Relaxed crystal structures

BaCo4F12 (C2/m), relaxed in r2SCAN+U:
{"group": "C2/m", "cell": {"a": 11.175, "b": 7.918, "c": 7.95, "beta": 134.83}, "sites": [["Ba", "2c", 0, 0, 0.5], ["Co", "4e", 0.25, 0.25, 0], ["Co", "4f", 0.25, 0.25, 0.5], ["F", "4i", 0.2451, 0, 0.5016], ["F", "4i", 0.2325, 0, 0.9751], ["F", "8j", 0.0154, 0.2466, 0.2667], ["F", "8j", 0.2624, 0.255, 0.2677]]}

CoF3 (C2/m), relaxed in HSE06:
{"group": "C2/m", "cell": {"a": 10.571, "b": 7.514, "c": 7.5, "beta": 134.79}, "sites": [["Co", "4e", 0.25, 0.25, 0], ["Co", "4f", 0.25, 0.25, 0.5], ["F", "4i", 0.2124, 0, 0.429], ["F", "4i", 0.2136, 0, 0.9986], ["F", "8j", 0.0079, 0.2839, 0.2824], ["F", "8j", 0.2307, 0.2874, 0.2228]]}
